Relaxed structures: R-3m LiPb(10-11) on P4/mmm FePt(001)

5 cells of LiPb(10-11) on 8 of FePt(001), with [11-2-3] along [110]; the film is strained by −1.9% and −2.2% in the plane and +3.1% along its normal. The learned potential PET-MAD placed the film on the substrate, for up to three pairs of terminations. DFT then relaxed up to 6 Å on each side of the interface, with the rest of the substrate held and the rest of the film rigid, and the same atoms of each slab alone.

The interface (32 Fe, 20 Li, 20 Pb and 32 Pt atoms), relaxed in r2SCAN+rVV10:
104
Lattice="5.4544 5.4544 0 -5.4544 5.4544 0 0 0 43.2" pbc="T T F"
Pt -1.364 1.364 7.614
Pt 1.364 1.364 7.614
Pt -4.091 4.091 7.614
Pt -1.364 4.091 7.614
Pt 1.364 4.091 7.614
Pt 4.091 4.091 7.614
Pt -1.364 6.818 7.614
Pt 1.364 6.818 7.614
Fe 0 0 9.469
Fe -2.727 2.727 9.469
Fe 0 2.727 9.469
Fe 2.727 2.727 9.469
Fe -2.727 5.454 9.469
Fe 0 5.454 9.469
Fe 2.727 5.454 9.469
Fe 0 8.182 9.469
Pt -1.364 1.364 11.323
Pt 1.364 1.364 11.323
Pt -4.091 4.091 11.323
Pt -1.364 4.091 11.323
Pt 1.364 4.091 11.323
Pt 4.091 4.091 11.323
Pt -1.364 6.818 11.323
Pt 1.364 6.818 11.323
Fe 0 0 13.178
Fe -2.727 2.727 13.178
Fe 0 2.727 13.178
Fe 2.727 2.727 13.178
Fe -2.727 5.454 13.178
Fe 0 5.454 13.178
Fe 2.727 5.454 13.178
Fe 0 8.182 13.178
Pt -1.364 1.364 15.032
Pt 1.364 1.364 15.032
Pt -4.091 4.091 15.032
Pt -1.364 4.091 15.032
Pt 1.364 4.091 15.032
Pt 4.091 4.091 15.032
Pt -1.364 6.818 15.032
Pt 1.364 6.818 15.032
Fe -2.716 2.739 16.888
Fe -0.012 2.738 16.887
Fe 2.742 2.742 16.887
Fe -2.715 5.444 16.887
Fe -0.01 5.442 16.888
Fe 2.739 5.442 16.887
Fe 5.439 5.44 16.887
Fe -0.011 8.194 16.887
Pt -1.364 1.374 18.745
Pt 1.364 1.363 18.701
Pt -4.08 4.092 18.744
Pt 1.353 4.09 18.745
Pt -1.363 6.807 18.743
Pt 1.365 6.817 18.708
Pt -1.363 4.091 18.789
Pt 4.091 4.091 18.778
Fe 0.046 0.063 20.52
Fe 2.675 5.491 20.521
Fe -2.773 8.119 20.518
Fe 0.053 8.146 20.514
Fe 0.022 2.704 20.609
Fe -2.75 5.478 20.607
Fe 0.033 5.485 20.609
Fe 2.696 8.15 20.609
Pb 1.764 3.986 22.703
Pb 3.995 6.431 22.708
Pb -1.264 7.208 22.694
Pb 0.986 9.638 22.697
Pb -1.348 4.098 22.937
Li -1.231 9.526 24.949
Li -0.103 1.994 25.065
Li 0.846 5.23 25.115
Li -2.358 6.196 25.143
Li 2.107 8.418 25.085
Pb 2.053 3.013 26.871
Pb -4.541 5.176 26.872
Pb 3.135 6.249 26.864
Pb -0.154 7.392 26.879
Pb -1.242 4.082 26.964
Li -0.149 1.91 28.503
Li 0.942 5.183 28.503
Li -2.331 6.273 28.503
Li 2.033 8.455 28.503
Li -1.24 9.546 28.503
Pb 2.027 2.998 30.318
Pb -1.246 4.089 30.318
Pb -4.518 5.18 30.318
Pb 3.118 6.271 30.318
Pb -0.155 7.361 30.318
Li -0.152 1.91 32.142
Li 0.939 5.183 32.142
Li -2.334 6.274 32.142
Li 2.03 8.456 32.142
Li -1.243 9.547 32.142
Pb 2.023 3.001 33.958
Pb -1.25 4.092 33.958
Pb -4.522 5.183 33.958
Pb 3.114 6.274 33.958
Pb -0.159 7.365 33.958
Li -0.159 1.909 35.523
Li 0.932 5.181 35.523
Li -2.341 6.272 35.523
Li 2.023 8.454 35.523
Li -1.25 9.545 35.523

The strained slab of R-3m LiPb(10-11) alone (20 Li and 20 Pb atoms), relaxed in r2SCAN+rVV10:
40
Lattice="5.4544 5.4544 0 -5.4544 5.4544 0 0 0 25.6" pbc="T T F"
Pb 2.034 3.002 6.819
Pb -1.239 4.093 6.819
Pb -4.511 5.184 6.819
Pb 3.125 6.275 6.819
Pb -0.148 7.366 6.819
Li -0.147 1.912 8.573
Li 0.944 5.185 8.573
Li -2.329 6.276 8.573
Li 2.035 8.457 8.573
Li -1.238 9.548 8.573
Pb 2.035 3.003 10.159
Pb -1.238 4.093 10.159
Pb -4.51 5.184 10.159
Pb 3.126 6.275 10.159
Pb -0.147 7.366 10.159
Li -0.145 1.911 11.902
Li 0.946 5.184 11.902
Li -2.327 6.275 11.902
Li 2.037 8.456 11.902
Li -1.236 9.547 11.902
Pb 2.031 2.999 13.717
Pb -1.242 4.09 13.717
Pb -4.514 5.181 13.717
Pb 3.122 6.272 13.717
Pb -0.151 7.363 13.717
Li -0.148 1.912 15.541
Li 0.943 5.184 15.541
Li -2.33 6.275 15.541
Li 2.034 8.457 15.541
Li -1.239 9.548 15.541
Pb 2.027 3.003 17.357
Pb -1.246 4.094 17.357
Pb -4.519 5.184 17.357
Pb 3.118 6.275 17.357
Pb -0.155 7.366 17.357
Li -0.155 1.91 18.922
Li 0.936 5.182 18.922
Li -2.337 6.273 18.922
Li 2.027 8.455 18.922
Li -1.246 9.546 18.922

The interface (32 Fe, 20 Li, 20 Pb and 32 Pt atoms), relaxed in r2SCAN+rVV10:
104
Lattice="5.4544 5.4544 0 -5.4544 5.4544 0 0 0 40.32" pbc="T T F"
Pt -1.364 1.364 6.66
Pt 1.364 1.364 6.66
Pt -4.091 4.091 6.66
Pt -1.364 4.091 6.66
Pt 1.364 4.091 6.66
Pt 4.091 4.091 6.66
Pt -1.364 6.818 6.66
Pt 1.364 6.818 6.66
Fe 0 0 8.515
Fe -2.727 2.727 8.515
Fe 0 2.727 8.515
Fe 2.727 2.727 8.515
Fe -2.727 5.454 8.515
Fe 0 5.454 8.515
Fe 2.727 5.454 8.515
Fe 0 8.182 8.515
Pt -1.364 1.364 10.369
Pt 1.364 1.364 10.369
Pt -4.091 4.091 10.369
Pt -1.364 4.091 10.369
Pt 1.364 4.091 10.369
Pt 4.091 4.091 10.369
Pt -1.364 6.818 10.369
Pt 1.364 6.818 10.369
Fe 0 0 12.224
Fe -2.727 2.727 12.224
Fe 0 2.727 12.224
Fe 2.727 2.727 12.224
Fe -2.727 5.454 12.224
Fe 0 5.454 12.224
Fe 2.727 5.454 12.224
Fe 0 8.182 12.224
Pt -1.364 1.364 14.078
Pt 1.364 1.364 14.078
Pt -4.091 4.091 14.078
Pt -1.364 4.091 14.078
Pt 1.364 4.091 14.078
Pt 4.091 4.091 14.078
Pt -1.364 6.818 14.078
Pt 1.364 6.818 14.078
Fe 0.009 0.009 15.934
Fe 0.016 2.717 15.932
Fe 2.724 5.449 15.929
Fe -2.737 5.474 15.931
Fe 0.003 5.457 15.93
Fe -2.737 8.169 15.933
Fe -0.003 8.178 15.93
Fe 2.721 8.176 15.925
Pt -1.367 4.087 17.745
Pt 1.357 1.359 17.841
Pt 1.37 4.094 17.798
Pt -1.361 6.823 17.8
Pt 1.367 6.821 17.801
Pt 4.085 6.816 17.785
Pt -1.361 9.547 17.767
Pt 1.365 9.539 17.784
Fe -2.712 2.75 19.644
Fe -0.034 2.775 19.58
Fe -2.682 5.422 19.577
Fe -0.037 5.417 19.577
Fe 2.76 5.435 19.629
Fe -2.691 8.215 19.585
Fe -0.018 8.22 19.627
Fe -0.049 10.836 19.62
Li 1.402 1.459 21.424
Li 1.395 4.003 21.513
Li -1.283 4.136 21.566
Li -1.551 6.754 21.568
Li -1.348 9.448 21.682
Pb -1.237 1.372 21.766
Pb -4.012 4.301 21.842
Pb 1.112 6.689 21.822
Pb 2.563 2.592 23.694
Li 2.763 5.342 24.041
Pb -0.005 4.43 24.084
Li -2.483 2.647 24.179
Li -2.693 5.36 24.224
Li 0.172 0.98 24.398
Li -0.099 8.46 24.421
Pb -0.417 2.876 26.681
Pb -3.69 3.967 26.681
Pb 3.946 5.058 26.681
Pb 0.673 6.148 26.681
Pb -2.599 7.239 26.681
Li 0.667 0.691 28.496
Li 1.758 3.964 28.496
Li -1.514 5.055 28.496
Li 2.849 7.236 28.496
Li -0.423 8.327 28.496
Pb -0.429 2.874 30.272
Pb -3.701 3.965 30.272
Pb 3.935 5.056 30.272
Pb 0.662 6.146 30.272
Pb -2.61 7.237 30.272
Li 0.664 0.696 31.907
Li 1.755 3.969 31.907
Li -1.518 5.06 31.907
Li 2.846 7.242 31.907
Li -0.427 8.333 31.907
Pb -0.432 2.878 33.696
Pb -3.705 3.969 33.696
Pb 3.932 5.06 33.696
Pb 0.659 6.151 33.696
Pb -2.614 7.241 33.696

The strained slab of R-3m LiPb(10-11) alone (20 Li and 20 Pb atoms), relaxed in r2SCAN+rVV10:
40
Lattice="5.4544 5.4544 0 -5.4544 5.4544 0 0 0 25.6" pbc="T T F"
Li 1.727 3.894 6.822
Li -1.546 4.985 6.822
Li -4.818 6.076 6.822
Li 2.818 7.166 6.822
Li -0.455 8.257 6.822
Pb -0.455 2.803 8.403
Pb -3.728 3.894 8.403
Pb 3.908 4.984 8.403
Pb 0.636 6.075 8.403
Pb -2.637 7.166 8.403
Li 1.727 3.893 10.103
Li -1.546 4.983 10.103
Li -4.819 6.074 10.103
Li 2.818 7.165 10.103
Li -0.455 8.256 10.103
Pb -0.457 2.8 11.881
Pb -3.73 3.891 11.881
Pb 3.906 4.981 11.881
Pb 0.633 6.072 11.881
Pb -2.639 7.163 11.881
Li 1.718 3.888 13.696
Li -1.554 4.979 13.696
Li -4.827 6.069 13.696
Li 2.809 7.16 13.696
Li -0.463 8.251 13.696
Pb -0.469 2.798 15.472
Pb -3.741 3.889 15.472
Pb 3.895 4.98 15.472
Pb 0.622 6.071 15.472
Pb -2.65 7.161 15.472
Li 1.715 3.893 17.107
Li -1.557 4.984 17.107
Li -4.83 6.075 17.107
Li 2.806 7.166 17.107
Li -0.467 8.257 17.107
Pb -0.472 2.802 18.896
Pb -3.745 3.893 18.896
Pb 3.891 4.984 18.896
Pb 0.619 6.074 18.896
Pb -2.654 7.165 18.896

The interface (32 Fe, 20 Li, 20 Pb and 32 Pt atoms), relaxed in r2SCAN+rVV10:
104
Lattice="5.4544 5.4544 0 -5.4544 5.4544 0 0 0 40.32" pbc="T T F"
Fe 0 0 6.66
Fe -2.727 2.727 6.66
Fe 0 2.727 6.66
Fe 2.727 2.727 6.66
Fe -2.727 5.454 6.66
Fe 0 5.454 6.66
Fe 2.727 5.454 6.66
Fe 0 8.182 6.66
Pt -1.364 1.364 8.515
Pt 1.364 1.364 8.515
Pt -4.091 4.091 8.515
Pt -1.364 4.091 8.515
Pt 1.364 4.091 8.515
Pt 4.091 4.091 8.515
Pt -1.364 6.818 8.515
Pt 1.364 6.818 8.515
Fe 0 0 10.37
Fe -2.727 2.727 10.37
Fe 0 2.727 10.37
Fe 2.727 2.727 10.37
Fe -2.727 5.454 10.37
Fe 0 5.454 10.37
Fe 2.727 5.454 10.37
Fe 0 8.182 10.37
Pt -1.364 1.364 12.224
Pt 1.364 1.364 12.224
Pt -4.091 4.091 12.224
Pt -1.364 4.091 12.224
Pt 1.364 4.091 12.224
Pt 4.091 4.091 12.224
Pt -1.364 6.818 12.224
Pt 1.364 6.818 12.224
Fe 0 0 14.079
Fe -2.727 2.727 14.079
Fe 0 2.727 14.079
Fe 2.727 2.727 14.079
Fe -2.727 5.454 14.079
Fe 0 5.454 14.079
Fe 2.727 5.454 14.079
Fe 0 8.182 14.079
Pt -1.363 1.363 15.931
Pt 1.363 1.363 15.922
Pt -4.089 4.09 15.917
Pt -1.365 4.091 15.928
Pt 1.363 4.09 15.94
Pt 4.091 4.091 15.926
Pt -1.365 6.82 15.924
Pt 1.362 6.821 15.931
Fe 0.01 2.7 17.768
Fe -2.746 2.76 17.782
Fe -5.415 5.418 17.776
Fe -2.757 5.467 17.785
Fe -0.031 5.479 17.759
Fe 2.748 5.454 17.767
Fe -2.703 8.157 17.788
Fe -0.004 8.21 17.783
Pt -1.361 1.365 19.543
Pt -1.349 4.092 19.539
Pt 1.37 4.09 19.505
Pt 1.366 6.804 19.533
Pt 1.358 1.377 19.61
Pt 4.082 4.098 19.6
Pt -1.371 6.816 19.629
Pt -4.095 4.099 19.652
Li 2.777 8.078 21.239
Li -0.05 2.938 21.29
Li 0.159 5.433 21.281
Li 2.678 5.382 21.272
Li 2.605 2.732 21.41
Pb -0.001 8.144 21.803
Pb -2.502 5.32 21.871
Pb -0.113 0.369 21.955
Pb 1.137 4.056 23.556
Pb 2.484 6.806 23.698
Li 3.889 4.172 24.115
Li -0.426 6.329 24.535
Li -3.433 7.024 24.637
Li 1.254 9.444 24.582
Li -1.185 3.159 24.791
Pb -0.106 0.683 26.67
Pb 0.985 3.956 26.67
Pb -2.288 5.047 26.67
Pb 2.076 7.229 26.67
Pb -1.197 8.32 26.67
Li -1.203 2.862 28.485
Li 3.161 5.044 28.485
Li -0.112 6.135 28.485
Li -3.384 7.226 28.485
Li 0.979 9.408 28.485
Pb -0.117 0.682 30.261
Pb 0.974 3.954 30.261
Pb -2.299 5.045 30.261
Pb 2.065 7.227 30.261
Pb -1.208 8.318 30.261
Li -1.206 2.868 31.896
Li 3.158 5.049 31.896
Li -0.115 6.14 31.896
Li -3.387 7.231 31.896
Li 0.976 9.413 31.896
Pb -0.12 0.686 33.685
Pb 0.971 3.958 33.685
Pb -2.302 5.049 33.685
Pb 2.062 7.231 33.685
Pb -1.211 8.322 33.685
